Relaxed point defects in CaSiO3 (Cmcm)

Each is one defect in a periodic cell, named by the atoms that it adds and removes. Nearby atoms may have rearranged, and its site needn't be the most stable one. Unless it was free, the lattice is the bulk crystal's, which may come from another functional.

Si in place of one O atom (Ca18O53Si19, charge +1, atomic moments summing to 0.4 μB), loosely relaxed in r2SCAN:
90
Lattice="0 0 9.8277 5.9248 -10.2139 0 5.9248 10.2139 0" pbc="T T T"
Ca 9.765 -3.386 0.003
Ca 7.945 0.016 0.056
Ca 11.837 -0.01 0.053
O 5.943 1.346 0.934
O 3.778 4.437 0.92
O 7.969 -2.365 1.045
O 2.139 1.002 0.971
O 9.698 1.093 1.013
O 6.042 8.068 1.011
O 8.472 4.802 1.291
O 3.765 -2.931 1.391
O 4.596 -0.469 2.067
O 6.008 4.232 2.081
Si 3.891 -4.577 2.168
O 7.284 -7.146 2.288
Si 6.002 -5.963 2.332
Si 4.44 4.788 2.319
O 5.928 -9.458 2.395
O 4.695 -7.12 2.352
Si 5.853 0.622 2.355
Si 1.53 1.429 2.382
Si 10.349 1.463 2.423
O 4.545 6.451 2.371
Si 7.465 -1.974 2.503
O 7.222 -0.326 2.474
Si 5.865 7.462 2.483
Si 4.408 -2.002 2.587
Si 7.449 4.83 2.6
O 5.936 -2.619 2.662
O 7.138 6.438 2.78
O 2.118 1.102 3.821
O 9.73 1.128 3.847
O 5.652 1.273 3.793
O 3.945 4.349 3.762
O 6.15 -5.544 3.921
O 8.166 -2.31 3.881
O 5.727 8.232 3.868
O 3.74 -2.01 4.009
O 7.8 4.096 3.95
Ca 2.057 3.42 4.781
Ca 5.911 -10.167 4.884
Ca 9.879 -3.382 4.919
Ca 8.045 -0.016 4.934
Ca 3.798 0.121 4.939
Ca 5.807 3.346 4.906
Ca 9.791 3.381 4.901
Ca 6.109 -3.452 4.963
Ca 2.115 -3.303 4.961
O 5.914 -8.158 5.933
O 3.739 2.363 5.926
O 5.865 5.476 5.91
O 3.776 -4.453 5.959
O 8.146 -4.47 5.958
O 6.112 -1.358 5.967
O 9.773 -1.012 6.01
O 2.028 -0.944 5.953
O 8.152 2.187 6
O 5.964 -4.19 7.327
O 4.613 0.329 7.288
Si 4.399 1.978 7.304
O 5.923 2.632 7.275
Si 5.93 6.157 7.348
O 7.251 7.179 7.301
Si 5.938 -7.466 7.361
O 4.609 -6.459 7.371
O 7.283 -6.487 7.366
Si 4.417 -4.806 7.367
Si 7.497 -4.844 7.357
Si 1.526 -1.378 7.391
Si 10.321 -1.397 7.446
Si 5.942 -0.691 7.401
Si 7.46 1.986 7.406
O 4.607 7.161 7.434
O 7.226 0.351 7.59
O 5.928 9.459 7.566
O 3.815 2.316 8.744
O 5.914 -8.127 8.827
O 8.038 -4.469 8.807
O 3.859 -4.447 8.817
O 5.785 -1.406 8.829
O 2.26 -1.154 8.786
O 7.981 2.494 8.822
O 6.042 5.469 8.791
O 9.657 -1.085 8.856
Ca 1.992 -3.377 9.678
Ca 3.908 0.11 9.699
Ca 9.834 3.283 9.748
Ca 5.768 3.379 9.698
Ca 6.059 -3.463 9.804
Ca 2.065 3.319 9.794

Si in place of one O atom (Ca18O53Si19, charge -1, atomic moments summing to 0.5 μB), loosely relaxed in r2SCAN:
90
Lattice="0 0 9.8277 5.9248 -10.2139 0 5.9248 10.2139 0" pbc="T T T"
Ca 5.988 -3.444 0.001
Ca 3.947 -0.022 0.034
Ca 3.959 6.794 0.006
Ca 2.07 -3.459 0.05
Ca 2.023 3.359 0.076
Ca 5.968 3.411 0.058
O 6.036 7.913 0.802
O 6.02 -5.528 1.026
O 3.883 -2.453 1.028
O 8.131 -2.318 1.025
O 2.133 0.909 1.037
O 5.827 1.307 1.014
O 3.762 4.501 1.049
O 8.034 4.553 1.034
O 9.012 1.542 1.06
O 7.147 -7.375 2.457
O 4.519 -7.092 2.459
Si 5.925 -6.249 2.457
O 6.013 -2.706 2.456
Si 4.466 -2.089 2.456
Si 7.52 -1.998 2.456
O 4.609 -0.434 2.457
O 7.231 -0.363 2.457
Si 11.27 -0.102 2.456
Si 5.901 0.622 2.456
Si 1.408 1.149 2.457
Si 9.762 1.574 2.459
O 5.916 4.246 2.458
Si 4.382 4.901 2.457
Si 7.437 4.93 2.457
O 4.592 6.553 2.456
O 7.277 6.567 2.457
Si 5.916 7.64 2.456
O 6.022 -5.528 3.889
O 3.884 -2.454 3.885
O 8.131 -2.318 3.888
O 2.132 0.909 3.878
O 5.828 1.308 3.898
O 9.02 1.538 3.862
O 3.76 4.502 3.863
O 8.035 4.554 3.879
O 6.036 7.914 4.11
Ca 2.024 3.357 4.838
Ca 2.07 -3.458 4.863
Ca 5.989 -3.444 4.912
Ca 3.948 -0.022 4.878
Ca 5.963 3.412 4.856
Ca 9.729 3.463 4.923
Ca 3.959 6.796 4.907
Ca 7.96 -0.05 4.954
Ca 0.322 -0.109 5.11
O 5.979 -8.196 5.94
O 3.826 -4.478 5.95
O 6.03 -1.333 5.936
O 3.642 2.22 5.946
O 5.823 5.415 5.943
O 8.093 -4.432 5.951
O 2.292 -1.191 5.967
O 9.825 -0.92 5.958
O 7.913 2.592 5.984
Si 5.969 -7.482 7.37
O 4.636 -6.487 7.37
O 7.279 -6.458 7.368
Si 4.429 -4.833 7.371
Si 7.496 -4.811 7.371
O 5.955 -4.173 7.371
Si 1.671 -1.577 7.37
Si 10.399 -1.354 7.371
Si 5.974 -0.629 7.37
O 4.601 0.292 7.37
O 7.246 0.462 7.369
Si 4.275 1.933 7.371
Si 7.329 2.14 7.371
O 5.755 2.658 7.376
Si 5.884 6.107 7.371
O 7.285 7.022 7.37
O 4.619 7.206 7.373
O 6.082 9.358 7.37
O 5.98 -8.193 8.802
O 3.826 -4.479 8.792
O 8.092 -4.437 8.792
O 6.031 -1.332 8.805
O 2.292 -1.191 8.773
O 9.826 -0.915 8.783
O 3.634 2.216 8.792
O 7.92 2.586 8.757
O 5.826 5.414 8.798
Ca 0.325 -0.107 9.63
Ca 7.961 -0.047 9.787
Ca 9.731 3.463 9.821

Si in place of one O atom (Ca18O53Si19, charge -3, atomic moments summing to 0.4 μB), loosely relaxed in r2SCAN:
90
Lattice="0 0 9.8277 5.9248 -10.2139 0 5.9248 10.2139 0" pbc="T T T"
Ca 9.795 -3.364 0.009
Ca 7.98 0.018 0.012
Ca 0.036 0.061 0.004
Ca 3.935 0.088 0.02
Ca 2.051 3.408 0.028
Ca 6.053 -3.306 0.133
Ca 9.68 3.343 0.071
Ca 5.743 3.455 0.149
O 3.975 -2.014 0.782
O 8.057 -2.303 1.041
O 2.161 1.093 0.992
O 5.84 1.302 0.975
O 5.847 8.241 1.007
O 9.823 0.896 1.071
O 7.76 3.782 1.097
O 3.734 4.476 1.063
Si 4.085 -4.576 2.115
O 7.158 6.378 2.148
O 7.249 -7.108 2.338
O 4.748 -7.254 2.362
Si 4.336 -2.237 2.389
O 7.33 -0.234 2.396
Si 5.888 0.624 2.436
Si 1.589 1.485 2.428
Si 7.722 4.766 2.391
O 4.512 6.522 2.403
Si 5.905 7.422 2.381
O 6.049 -9.53 2.496
Si 7.538 -1.883 2.487
O 4.633 -0.405 2.5
Si 10.451 1.353 2.456
O 5.841 4.224 2.539
Si 4.353 4.858 2.492
Si 5.9 -5.942 2.621
O 6.034 -2.496 2.645
O 8.305 -2.135 3.845
O 2.262 1.165 3.834
O 3.589 -2.14 3.852
O 9.847 1.061 3.901
O 5.952 1.337 3.872
O 3.656 4.598 3.91
O 6.024 8.027 3.866
O 7.815 4.482 4.003
O 6.09 -5.892 4.283
Ca 9.75 3.523 4.722
Ca 5.762 -3.536 4.808
Ca 2.024 -3.431 4.834
Ca 3.92 -0.078 4.815
Ca 8.049 0.077 4.812
Ca 5.934 3.437 4.819
Ca 0.056 -0.049 4.885
Ca 9.754 -3.429 4.961
Ca 2.094 3.266 4.958
O 3.819 -4.44 5.871
O 5.731 -1.481 5.918
O 2.069 -0.986 5.943
O 9.799 -0.977 5.928
O 8.055 2.412 5.869
O 3.975 2.397 5.961
O 5.845 5.425 6.003
O 6.254 -8.4 6.122
O 7.853 -4.13 6.075
O 7.229 0.304 7.045
O 4.646 -6.564 7.095
O 7.272 -6.368 7.326
Si 4.26 -4.961 7.313
Si 5.939 -0.704 7.293
Si 7.546 1.923 7.289
O 4.571 7.184 7.348
O 7.221 7.181 7.339
Si 6.006 -7.465 7.373
Si 7.318 -4.71 7.447
Si 1.517 -1.381 7.373
Si 10.303 -1.38 7.375
O 4.647 0.347 7.437
Si 4.502 2.008 7.402
Si 5.898 6.168 7.408
O 5.909 9.457 7.502
O 6.05 2.594 7.572
O 5.725 -4.252 7.669
O 3.303 -4.853 8.559
O 8.374 2.01 8.629
O 6.146 -1.344 8.738
O 9.621 -1.078 8.766
O 2.186 -1.042 8.768
O 3.771 2.411 8.755
O 5.948 -7.963 8.903
O 7.983 -4.411 8.868
O 5.854 5.541 8.873
Ca 2.218 -3.299 9.819

Si in place of one Ca atom (Ca17O54Si19, charge +2), loosely relaxed in r2SCAN:
90
Lattice="0 0 9.8277 5.9248 -10.2139 0 5.9248 10.2139 0" pbc="T T T"
Ca 7.901 -6.654 0.027
Ca 9.808 -3.39 0.015
Ca 7.85 0 0
Ca 11.407 0 -0.001
Ca 6.128 3.381 0.106
O 3.733 -1.28 0.749
O 5.851 8.123 0.922
O 6.049 -5.408 1.037
O 8.03 -2.361 0.977
O 3.88 4.255 1.012
O 8.14 4.514 1.022
O 2.089 0.737 1.092
O 9.602 1.029 1.093
O 6.285 1.431 1.163
O 5.712 -2.409 2.119
O 7.255 -7.282 2.242
Si 4.341 -1.512 2.293
O 5.842 -9.491 2.427
O 4.605 -7.135 2.352
Si 5.976 -6.201 2.423
Si 7.355 -2.055 2.38
Si 4.446 4.7 2.436
Si 7.528 4.867 2.449
O 4.599 6.366 2.381
O 7.253 6.504 2.353
Si 5.88 7.448 2.381
Si 1.443 1.315 2.469
Si 10.253 1.448 2.479
O 6.026 4.17 2.475
O 7.33 -0.42 2.616
Si 6.175 0.802 2.605
O 4.73 0.004 2.741
O 3.462 -2.081 3.47
O 7.898 -2.734 3.701
O 5.837 8.151 3.809
O 6.039 -5.639 3.914
O 2.042 1.065 3.901
O 3.858 4.331 3.87
O 8.165 4.593 3.872
O 9.718 1.177 3.95
O 6.328 1.506 4.024
Ca 9.804 -3.446 4.814
Ca 2.096 -3.318 4.825
Ca 6.111 -3.563 4.92
Ca 3.766 -0.008 4.916
Ca 8.004 -0.022 4.901
Ca 11.736 -0.002 4.912
Ca 6.111 3.562 4.906
Ca 2.096 3.316 4.992
Ca 9.798 3.444 5.01
O 6.292 -1.498 5.787
O 9.724 -1.187 5.876
O 2.04 -1.072 5.923
O 6.032 5.649 5.907
O 5.83 -8.153 6.012
O 8.167 -4.592 5.951
O 3.857 -4.33 5.953
O 7.898 2.765 6.137
O 3.469 2.078 6.342
O 4.72 -0.006 7.11
Si 6.172 -0.797 7.212
O 7.325 0.425 7.176
O 6.029 -4.171 7.344
Si 5.879 -7.45 7.439
O 4.599 -6.366 7.446
Si 7.529 -4.873 7.372
Si 4.448 -4.7 7.386
Si 10.254 -1.449 7.351
Si 1.446 -1.319 7.358
Si 7.356 2.055 7.442
Si 5.976 6.201 7.403
O 5.845 9.488 7.402
O 7.256 -6.51 7.463
Si 4.337 1.519 7.532
O 4.608 7.136 7.487
O 7.257 7.279 7.588
O 5.712 2.408 7.707
O 6.31 -1.438 8.647
O 9.601 -1.021 8.732
O 2.099 -0.74 8.731
O 8.139 -4.524 8.8
O 3.885 -4.246 8.808
O 6.053 5.399 8.784
O 5.851 -8.127 8.898
O 8.028 2.34 8.852
O 3.713 1.3 9.072
Ca 6.13 -3.386 9.716
Si 3.032 0.004 9.826
Ca 9.809 3.377 9.811
Ca 7.902 6.639 9.796

Si in place of one Ca atom (Ca17O54Si19, charge +1, atomic moments summing to 0.6 μB), loosely relaxed in r2SCAN:
90
Lattice="0 0 9.8277 5.9248 -10.2139 0 5.9248 10.2139 0" pbc="T T T"
Ca 2.052 -3.44 0.022
Ca 9.838 -3.426 0.001
Ca 7.862 0.004 -0.001
Ca 6.157 3.427 0.11
O 6.035 -5.475 0.988
O 8.064 -2.398 0.998
O 3.396 -1.638 0.967
O 3.894 4.307 1.005
O 8.153 4.552 1.048
O 5.858 8.126 0.952
O 2.138 0.749 1.067
O 9.642 1.017 1.076
O 6.257 1.464 1.161
O 5.73 -2.483 2.084
O 7.289 -7.291 2.264
Si 4.291 -1.683 2.336
O 5.88 -9.495 2.431
O 4.63 -7.157 2.38
Si 6.001 -6.216 2.403
Si 7.343 -2.064 2.373
Si 4.452 4.731 2.435
O 4.598 6.394 2.407
O 7.262 6.525 2.424
Si 5.886 7.463 2.412
Si 1.503 1.292 2.451
Si 10.281 1.424 2.472
O 6.026 4.188 2.495
Si 7.532 4.882 2.477
O 7.289 -0.422 2.561
O 4.666 -0.11 2.62
Si 6.08 0.745 2.556
O 3.714 -2.237 3.712
O 7.859 -2.656 3.752
O 5.831 8.165 3.842
O 6.065 -5.588 3.869
O 2.092 1.024 3.888
O 9.705 1.137 3.926
O 3.842 4.359 3.856
O 8.174 4.583 3.888
O 6.155 1.41 4.011
Ca 9.771 -3.413 4.827
Ca 5.946 -3.484 4.87
Ca 2.092 -3.345 4.887
Ca 3.888 -0.001 4.912
Ca 7.952 -0.02 4.904
Ca 11.791 -0.001 4.912
Ca 2.093 3.344 4.937
Ca 5.95 3.482 4.949
Ca 9.766 3.41 4.999
O 6.148 -1.417 5.814
O 8.175 -4.583 5.933
O 9.712 -1.143 5.898
O 2.091 -1.022 5.935
O 6.052 5.592 5.949
O 5.827 -8.166 5.982
O 3.841 -4.363 5.965
O 3.715 2.234 6.113
O 7.856 2.68 6.082
O 4.666 0.106 7.207
O 7.289 0.424 7.243
Si 7.531 -4.882 7.344
O 6.026 -4.188 7.326
Si 6.082 -0.745 7.266
Si 5.886 -7.463 7.411
O 7.263 -6.525 7.396
O 4.599 -6.394 7.42
Si 4.452 -4.731 7.387
Si 10.283 -1.423 7.355
Si 1.504 -1.295 7.372
Si 7.342 2.064 7.45
Si 6 6.215 7.419
O 5.882 9.494 7.398
Si 4.29 1.679 7.489
O 4.631 7.158 7.453
O 7.291 7.286 7.553
O 5.728 2.476 7.746
O 6.267 -1.459 8.663
O 9.64 -1.011 8.747
O 8.151 -4.552 8.774
O 3.893 -4.302 8.815
O 2.144 -0.758 8.757
O 8.061 2.385 8.83
O 6.038 5.47 8.832
O 5.861 -8.128 8.87
O 3.391 1.631 8.856
Ca 6.156 -3.427 9.713
Si 3.206 -0.001 9.826
Ca 11.501 0 9.827
Ca 2.05 3.44 9.798
Ca 9.837 3.42 9.823
